Relaxed structures from a DFT study of a free-standing 1.88 nm thick (0001) film of TaN (P-6m2); 13 atomic layers, both faces Ta-terminated

They can include metastable forms, forms that only their symmetry keeps from distorting, and reference structures, such as a clean host or a free molecule. Many lattices were held, and may come from another functional.

A film (6 N and 7 Ta atoms), relaxed in PBEsol:
13
Lattice="2.9372 0 0 1.4686 2.5437 0 0 0 32.3" pbc="T T F"
Ta 0 0 7.545
N 2.937 1.696 8.998
Ta 0 0 10.405
N 2.937 1.696 11.846
Ta 0 0 13.28
N 2.937 1.696 14.716
Ta 0 0 16.15
N 2.937 1.696 17.584
Ta 0 0 19.02
N 2.937 1.696 20.454
Ta 0 0 21.895
N 2.937 1.696 23.302
Ta 0 0 24.755

A film (6 N and 7 Ta atoms, spin-polarized), relaxed in r2SCAN:
13
Lattice="2.9372 0 0 1.4686 2.5437 0 0 0 32.3" pbc="T T F"
Ta 0 0 7.48
N 2.937 1.696 8.949
Ta 0 0 10.365
N 2.937 1.696 11.816
Ta 0 0 13.26
N 2.937 1.696 14.706
Ta 0 0 16.15
N 2.937 1.696 17.594
Ta 0 0 19.04
N 2.937 1.696 20.484
Ta 0 0 21.935
N 2.937 1.696 23.351
Ta 0 0 24.82
